Relaxed structures from a DFT study of Mn on Ga's site at the As core of the 30° Shockley partial in GaAs (F-43m)

They can include metastable forms and reference structures, such as a clean host or a free molecule. Learned potentials proposed many of the starting structures, and made any amorphous part.

The defect in the dipole's cell (As288Ga287Mn, charge -2, net moment 4 μB), relaxed in r2SCAN:
576
Lattice="21.4436 -19.6645 0.9696 20.3312 19.6645 -0.8532 0 0 16.0337" pbc="T T T"
As 12.493 9.403 -0.357
Ga 28.728 10.231 -0.286
As 17.197 6.132 -0.185
As 24.154 6.124 -0.152
Ga 19.515 6.941 -0.151
Ga 26.459 6.941 -0.204
As 19.49 9.394 -0.161
As 26.43 9.39 -0.207
Ga 14.826 10.213 -0.231
Ga 21.807 10.208 -0.153
As 14.851 12.675 -0.202
Ga 24.218 3.672 -0.1
As 21.809 12.661 -0.113
Ga 17.183 13.486 -0.127
Ga 24.123 13.479 -0.137
As 24.146 15.927 -0.052
As 17.241 15.941 -0.038
Ga 19.571 16.774 -0.008
As 12.995 -0.464 0.059
Ga 12.993 -2.924 0.239
Ga 26.856 -2.859 0.236
As 29.294 -6.937 0.407
Ga 10.74 -6.319 0.43
As 10.768 -3.918 0.415
As 31.64 -3.583 0.397
Ga 31.621 -6.066 0.498
As 8.397 -7.005 0.601
Ga 6.117 -2.904 0.744
Ga 33.997 -2.804 0.866
As 6.286 -0.486 1.127
As 41.186 -0.427 1.115
Ga 4.023 0.397 1.067
Ga 38.911 0.416 1.168
As 34.159 -0.361 1.285
As 4.259 2.858 1.255
Ga 6.644 3.606 1.41
As 6.658 6.093 1.425
Ga 34.488 3.752 1.509
As 34.527 6.193 1.536
Ga 8.99 6.92 1.575
Ga 11.327 10.253 1.621
As 9.656 -0.645 1.69
As 11.427 2.8 1.709
As 32.188 2.998 1.677
As 13.691 6.128 1.722
Ga 29.909 6.999 1.672
As 29.896 9.434 1.692
Ga 13.736 3.666 1.795
As 27.623 6.135 1.792
Ga 16.015 6.943 1.804
As 16 9.401 1.787
As 22.966 9.391 1.846
Ga 18.324 10.212 1.841
Ga 25.277 10.209 1.808
As 25.276 12.656 1.845
As 18.439 2.858 1.902
As 25.381 2.856 1.91
Ga 20.747 3.673 1.915
Ga 27.677 3.681 1.851
As 20.684 6.125 1.861
Ga 22.995 6.94 1.854
As 18.336 12.668 1.88
Ga 20.656 13.485 1.9
As 23.217 -0.421 2.044
As 30.038 -0.406 1.955
Ga 11.823 0.371 2.006
Ga 18.601 0.408 2.038
Ga 25.515 0.403 2.008
As 20.694 15.939 1.987
Ga 23.008 16.773 1.973
As 16.322 -0.419 2.054
As 18.727 -16.785 2.218
Ga 21.045 -15.959 2.195
As 21.043 -3.686 2.18
Ga 16.421 -2.872 2.181
Ga 23.354 -2.873 2.188
As 21.109 -13.502 2.262
Ga 16.501 -12.667 2.313
Ga 23.435 -12.69 2.283
As 16.504 -10.218 2.328
As 23.453 -10.231 2.299
Ga 18.813 -9.405 2.289
As 18.79 -6.953 2.262
As 25.768 -6.963 2.313
Ga 14.17 -6.166 2.317
Ga 21.101 -6.139 2.253
As 14.138 -3.717 2.252
As 28.049 -3.679 2.285
Ga 30.369 -2.819 2.323
Ga 11.89 -9.464 2.439
Ga 25.781 -9.424 2.353
As 11.887 -7.038 2.438
Ga 28.092 -6.137 2.383
Ga 9.594 -3.025 2.357
Ga 32.166 0.658 2.379
As 30.451 -10.263 2.492
As 32.791 -6.933 2.538
Ga 7.251 -6.182 2.632
As 7.265 -3.746 2.701
Ga 35.132 -6.148 2.761
As 35.185 -3.69 2.849
Ga 37.541 -2.888 2.946
As 2.771 -0.428 2.989
Ga 0.51 0.423 3.038
As 37.779 -0.435 3.161
Mn 7.788 0.121 3.204
Ga 35.501 0.368 3.254
As 7.844 2.7 3.399
As 35.614 2.858 3.465
Ga 10.152 3.587 3.646
As 10.177 6.077 3.601
Ga 33.381 6.999 3.562
Ga 31.083 3.853 3.692
As 31.052 6.267 3.681
Ga 12.495 6.936 3.701
As 12.498 9.412 3.652
Ga 28.74 10.231 3.719
As 14.939 2.857 3.837
As 28.84 2.865 3.843
As 17.195 6.13 3.824
Ga 26.465 6.953 3.802
As 19.49 9.394 3.847
As 26.436 9.401 3.801
Ga 14.827 10.224 3.779
As 14.846 12.687 3.81
As 21.916 2.854 3.932
Ga 17.253 3.675 3.885
Ga 24.217 3.672 3.909
As 24.16 6.126 3.856
Ga 19.513 6.94 3.858
Ga 21.806 10.21 3.854
As 21.81 12.662 3.891
Ga 17.178 13.491 3.888
Ga 24.123 13.483 3.862
As 24.15 15.931 3.939
Ga 15.128 0.408 4.023
Ga 22.053 0.401 4.039
Ga 28.909 0.384 3.98
As 17.229 15.946 3.984
Ga 19.558 16.778 4.009
As 12.856 -0.44 4.077
As 19.759 -0.415 4.057
As 26.625 -0.421 4.056
As 22.185 -16.783 4.192
Ga 17.577 -15.962 4.24
Ga 24.53 -15.967 4.217
As 17.575 -3.686 4.198
As 24.53 -3.694 4.219
Ga 12.959 -2.893 4.235
Ga 19.874 -2.867 4.174
As 17.641 -13.503 4.302
As 24.593 -13.506 4.288
Ga 19.954 -12.685 4.274
As 19.968 -10.227 4.293
Ga 15.35 -9.405 4.343
Ga 22.286 -9.414 4.297
As 15.327 -6.959 4.323
As 22.267 -6.958 4.27
Ga 17.629 -6.138 4.266
Ga 24.588 -6.149 4.3
Ga 26.846 -2.866 4.254
Ga 26.937 -12.713 4.373
As 13.049 -10.232 4.434
As 26.957 -10.242 4.371
As 29.298 -6.937 4.413
Ga 10.711 -6.194 4.425
As 10.691 -3.759 4.397
As 31.656 -3.582 4.402
Ga 29.288 -9.415 4.471
Ga 31.627 -6.067 4.504
As 8.402 -6.994 4.607
Ga 6.112 -2.859 4.742
Ga 34.036 -2.843 4.86
Ga 32.25 0.653 4.863
As 6.152 -0.408 4.985
Ga 3.916 0.434 4.991
As 41.143 -0.422 5.154
Ga 38.86 0.413 5.218
As 4.248 2.878 5.243
As 34.371 -0.429 5.284
Ga 6.65 3.628 5.327
As 6.655 6.107 5.415
Ga 34.51 3.757 5.488
As 34.537 6.197 5.544
As 9.321 -0.521 5.628
As 32.226 2.979 5.64
Ga 8.994 6.916 5.571
Ga 11.327 10.254 5.629
As 11.411 2.804 5.701
As 13.686 6.125 5.731
Ga 29.905 7.017 5.712
As 29.893 9.452 5.716
Ga 13.722 3.66 5.807
Ga 27.67 3.689 5.83
As 27.62 6.145 5.801
Ga 16.01 6.941 5.812
As 16 9.4 5.793
Ga 18.325 10.21 5.849
Ga 25.275 10.214 5.816
As 25.268 12.661 5.85
As 30.238 -0.349 5.949
As 18.434 2.858 5.911
As 25.375 2.858 5.919
Ga 20.743 3.671 5.925
As 20.683 6.125 5.869
Ga 22.994 6.94 5.86
As 22.965 9.392 5.854
As 18.342 12.665 5.885
Ga 20.662 13.487 5.906
As 16.283 -0.414 6.049
Ga 11.558 0.35 6.006
Ga 18.574 0.407 6.039
Ga 25.479 0.404 6.046
As 20.709 15.941 5.99
Ga 23.026 16.779 5.969
As 23.191 -0.423 6.071
As 18.714 -16.787 6.231
Ga 21.035 -15.959 6.206
As 21.037 -3.687 6.196
Ga 16.396 -2.865 6.186
Ga 23.347 -2.874 6.201
As 21.107 -13.502 6.272
Ga 16.507 -12.662 6.32
Ga 23.433 -12.686 6.289
As 16.505 -10.213 6.341
As 23.455 -10.227 6.306
Ga 18.814 -9.403 6.3
As 18.788 -6.951 6.277
As 25.778 -6.955 6.32
Ga 14.155 -6.141 6.323
Ga 21.099 -6.14 6.266
As 14.106 -3.692 6.254
As 28.074 -3.66 6.29
Ga 30.398 -2.783 6.322
Ga 11.877 -9.419 6.442
Ga 25.785 -9.417 6.358
As 11.861 -6.98 6.427
Ga 28.105 -6.124 6.389
Ga 9.501 -2.849 6.372
As 30.453 -10.265 6.5
As 32.788 -6.932 6.55
Ga 7.238 -6.165 6.627
As 7.236 -3.729 6.697
Ga 35.128 -6.146 6.782
As 35.171 -3.687 6.885
Ga 37.523 -2.877 6.969
As 2.804 -0.422 6.989
Ga 7.506 0.346 7.029
Ga 0.541 0.421 7.045
As 37.699 -0.417 7.219
Ga 35.407 0.445 7.343
As 7.796 2.803 7.373
As 35.599 2.903 7.485
Ga 10.167 3.575 7.646
As 10.166 6.069 7.612
Ga 33.374 7.002 7.566
Ga 31.086 3.735 7.678
As 31.072 6.186 7.678
Ga 12.488 6.931 7.708
As 12.496 9.408 7.66
Ga 28.729 10.26 7.725
As 14.928 2.855 7.843
As 28.813 2.889 7.841
As 17.192 6.129 7.832
Ga 26.46 6.951 7.812
As 26.433 9.403 7.809
Ga 14.828 10.216 7.786
As 14.854 12.678 7.816
Ga 28.997 0.444 7.913
As 21.912 2.853 7.942
Ga 17.242 3.673 7.894
Ga 24.216 3.675 7.918
As 24.155 6.128 7.866
Ga 19.511 6.94 7.866
As 19.491 9.395 7.856
Ga 21.807 10.212 7.863
As 21.813 12.666 7.901
Ga 17.186 13.488 7.892
Ga 24.126 13.493 7.871
As 24.157 15.944 7.95
As 26.698 -0.409 8.031
Ga 15.065 0.4 8.013
As 17.247 15.943 7.982
Ga 19.579 16.776 8.015
As 12.778 -0.42 8.056
As 19.72 -0.416 8.069
Ga 22.02 0.399 8.056
As 22.191 -16.783 8.195
Ga 24.53 -15.957 8.212
As 17.552 -3.681 8.206
As 24.541 -3.688 8.223
Ga 12.915 -2.865 8.24
Ga 19.856 -2.868 8.183
Ga 17.58 -15.958 8.255
As 17.643 -13.5 8.312
As 24.593 -13.5 8.295
Ga 19.956 -12.684 8.284
As 19.973 -10.227 8.301
Ga 22.291 -9.413 8.306
As 15.309 -6.95 8.33
As 22.274 -6.957 8.276
Ga 17.615 -6.134 8.276
Ga 24.595 -6.144 8.306
Ga 26.859 -2.858 8.253
Ga 26.936 -12.709 8.369
As 13.031 -10.214 8.437
As 26.957 -10.239 8.376
Ga 15.339 -9.4 8.35
As 29.296 -6.938 8.423
Ga 10.693 -6.142 8.424
As 10.642 -3.709 8.385
As 31.642 -3.583 8.415
Ga 29.289 -9.415 8.476
Ga 31.623 -6.066 8.516
As 8.392 -6.97 8.607
Ga 6.13 -2.869 8.752
Ga 33.999 -2.805 8.885
As 6.23 -0.417 8.993
Ga 3.973 0.419 8.997
As 41.194 -0.426 9.16
Ga 38.917 0.413 9.204
As 4.234 2.875 9.247
As 34.165 -0.363 9.308
Ga 6.607 3.653 9.345
As 6.649 6.124 9.42
Ga 34.491 3.75 9.526
As 34.53 6.192 9.549
Ga 8.992 6.919 9.58
Ga 11.329 10.253 9.638
As 11.412 2.795 9.716
As 32.191 2.998 9.693
As 13.685 6.126 9.739
Ga 29.91 7.012 9.685
As 29.891 9.451 9.703
As 9.404 -0.54 9.78
Ga 13.717 3.662 9.813
As 27.624 6.143 9.807
Ga 16.01 6.942 9.821
As 16.001 9.401 9.804
Ga 25.273 10.213 9.823
As 18.424 2.856 9.919
As 25.382 2.858 9.925
Ga 20.736 3.668 9.932
Ga 27.679 3.686 9.866
As 20.678 6.122 9.878
Ga 22.99 6.939 9.87
As 22.964 9.391 9.862
Ga 18.326 10.214 9.858
As 18.343 12.671 9.897
As 25.268 12.661 9.858
Ga 20.666 13.491 9.917
As 30.042 -0.406 9.971
Ga 25.517 0.405 10.022
As 20.718 15.946 10.006
Ga 23.041 16.782 9.986
As 16.22 -0.411 10.063
As 23.219 -0.422 10.056
Ga 11.592 0.345 10.078
Ga 18.529 0.403 10.05
As 18.729 -16.787 10.237
Ga 21.046 -15.96 10.212
As 21.041 -3.688 10.194
Ga 16.371 -2.86 10.196
Ga 23.353 -2.874 10.204
As 21.112 -13.504 10.281
Ga 16.504 -12.667 10.329
Ga 23.435 -12.688 10.3
As 16.506 -10.217 10.341
As 23.455 -10.23 10.317
Ga 18.815 -9.405 10.305
As 18.79 -6.953 10.276
As 25.771 -6.963 10.329
Ga 14.138 -6.129 10.332
Ga 21.102 -6.141 10.27
As 14.074 -3.679 10.259
As 28.051 -3.68 10.302
Ga 30.37 -2.82 10.339
Ga 11.865 -9.389 10.448
Ga 25.782 -9.423 10.366
As 11.832 -6.939 10.44
Ga 28.095 -6.137 10.399
Ga 9.517 -2.846 10.427
Ga 32.169 0.658 10.396
As 30.453 -10.263 10.508
As 32.793 -6.933 10.557
Ga 7.239 -6.173 10.639
As 7.253 -3.742 10.709
Ga 35.135 -6.148 10.78
As 35.19 -3.69 10.868
Ga 37.547 -2.889 10.967
As 2.858 -0.419 11.015
Ga 7.559 0.379 11.012
Ga 0.571 0.415 11.073
As 37.787 -0.436 11.192
Ga 35.506 0.367 11.279
As 7.781 2.829 11.372
As 35.619 2.857 11.481
Ga 10.155 3.582 11.639
As 10.165 6.073 11.624
Ga 33.377 7.008 11.563
Ga 31.083 3.855 11.705
As 31.05 6.27 11.693
Ga 12.49 6.929 11.718
As 12.495 9.407 11.67
Ga 28.739 10.234 11.733
As 17.188 6.124 11.841
Ga 26.465 6.954 11.817
As 26.434 9.403 11.816
Ga 14.826 10.221 11.796
As 14.849 12.686 11.828
As 14.922 2.849 11.854
As 21.914 2.852 11.945
As 28.841 2.866 11.857
Ga 17.241 3.668 11.905
Ga 24.216 3.671 11.923
As 24.159 6.125 11.871
Ga 19.508 6.937 11.875
As 19.49 9.393 11.864
Ga 21.808 10.212 11.872
As 21.818 12.667 11.91
Ga 17.183 13.491 11.905
Ga 24.133 13.49 11.882
As 19.749 -0.417 12.045
Ga 22.046 0.4 12.042
Ga 28.911 0.384 11.994
As 17.241 15.948 12.002
As 24.176 15.944 11.966
Ga 19.575 16.778 12.027
As 12.738 -0.436 12.15
As 26.627 -0.422 12.069
Ga 15.045 0.398 12.069
As 22.193 -16.785 12.208
Ga 24.531 -15.965 12.227
As 17.563 -3.686 12.196
As 24.532 -3.697 12.233
Ga 19.865 -2.869 12.181
Ga 17.583 -15.964 12.259
As 17.645 -13.505 12.318
As 24.594 -13.506 12.307
Ga 19.959 -12.688 12.292
As 19.971 -10.23 12.308
Ga 15.347 -9.401 12.349
Ga 22.289 -9.417 12.316
As 15.319 -6.955 12.32
As 22.269 -6.961 12.285
Ga 24.59 -6.152 12.317
Ga 17.623 -6.137 12.274
Ga 12.924 -2.879 12.28
Ga 26.847 -2.867 12.269
Ga 26.933 -12.703 12.382
As 13.042 -10.219 12.42
As 26.957 -10.236 12.387
As 29.299 -6.937 12.431
As 31.656 -3.583 12.419
Ga 29.29 -9.414 12.487
Ga 10.676 -6.129 12.47
Ga 31.628 -6.067 12.521
As 10.627 -3.671 12.461
As 8.389 -6.991 12.619
Ga 6.162 -2.896 12.763
Ga 34.035 -2.844 12.877
Ga 32.247 0.655 12.879
As 6.352 -0.44 12.997
Ga 4.062 0.41 13.024
As 41.184 -0.423 13.181
Ga 38.889 0.413 13.241
As 34.365 -0.429 13.301
As 4.25 2.871 13.26
Ga 6.608 3.668 13.363
As 6.651 6.132 13.432
Ga 34.509 3.758 13.499
As 34.535 6.198 13.546
Ga 8.993 6.921 13.595
Ga 11.327 10.254 13.647
As 11.382 2.784 13.734
As 32.226 2.981 13.655
Ga 29.904 7.011 13.726
As 29.892 9.445 13.728
Ga 13.715 3.642 13.826
Ga 27.669 3.686 13.844
As 13.676 6.111 13.752
As 27.618 6.141 13.815
Ga 16.005 6.933 13.83
As 15.998 9.394 13.81
Ga 25.272 10.203 13.834
As 18.438 2.856 13.924
As 25.374 2.856 13.933
Ga 20.746 3.67 13.939
As 20.683 6.123 13.884
Ga 22.994 6.937 13.875
As 22.962 9.388 13.871
Ga 18.324 10.208 13.865
As 25.262 12.648 13.874
As 18.345 12.665 13.903
Ga 20.667 13.488 13.924
As 16.318 -0.423 14.034
As 30.236 -0.349 13.965
Ga 18.6 0.405 14.035
As 20.722 15.944 14.01
Ga 23.045 16.78 13.994
As 23.191 -0.425 14.075
Ga 25.479 0.402 14.056
Ga 21.049 -15.964 14.227
As 21.038 -3.688 14.202
Ga 16.41 -2.874 14.197
Ga 23.348 -2.875 14.212
Ga 11.632 0.366 14.215
As 18.725 -16.786 14.25
As 21.112 -13.506 14.292
Ga 16.507 -12.664 14.331
Ga 23.438 -12.692 14.314
As 16.505 -10.215 14.347
As 23.457 -10.232 14.327
Ga 18.814 -9.404 14.312
As 18.788 -6.953 14.283
As 25.779 -6.959 14.339
Ga 14.164 -6.163 14.333
Ga 21.099 -6.141 14.278
As 14.124 -3.715 14.255
As 28.073 -3.661 14.306
Ga 30.397 -2.782 14.338
Ga 11.882 -9.446 14.438
Ga 25.787 -9.423 14.381
As 11.871 -7.013 14.414
Ga 28.104 -6.124 14.406
As 30.452 -10.262 14.519
As 32.788 -6.932 14.567
Ga 9.536 -3.024 14.585
Ga 7.237 -6.21 14.654
As 7.232 -3.78 14.744
Ga 35.128 -6.147 14.797
As 35.172 -3.687 14.9
Ga 37.523 -2.877 14.982
As 2.905 -0.424 15.025
Ga 0.61 0.412 15.067
Ga 7.342 0.388 15.131
As 9.542 -0.636 15.217
As 37.696 -0.416 15.224
Ga 35.404 0.45 15.354
As 7.762 2.823 15.392
As 35.597 2.909 15.498
As 10.157 6.066 15.637
Ga 33.377 6.985 15.574
Ga 10.157 3.572 15.678
Ga 31.083 3.731 15.693
As 31.071 6.181 15.693
Ga 12.485 6.925 15.729
Ga 28.993 0.442 15.929
As 14.949 2.852 15.861
As 28.811 2.886 15.857
Ga 17.258 3.679 15.909
As 26.693 -0.41 16.047
Ga 15.23 0.41 16.04
As 21.916 2.851 15.957
As 19.744 -0.418 16.072
Ga 22.036 0.398 16.066
As 22.206 -16.788 16.219
As 17.572 -3.691 16.213
As 24.538 -3.688 16.239
Ga 19.871 -2.869 16.194
Ga 17.58 -15.956 16.27
Ga 24.548 -15.977 16.251
As 17.64 -13.498 16.327
As 24.6 -13.515 16.319
Ga 19.955 -12.683 16.3
As 19.97 -10.226 16.316
Ga 22.289 -9.412 16.323
As 15.323 -6.968 16.337
As 22.271 -6.956 16.292
Ga 17.625 -6.142 16.287
Ga 24.593 -6.145 16.323
Ga 26.941 -12.722 16.409
As 13.039 -10.238 16.438
As 26.959 -10.248 16.402
Ga 15.344 -9.416 16.362
Ga 29.287 -9.415 16.496
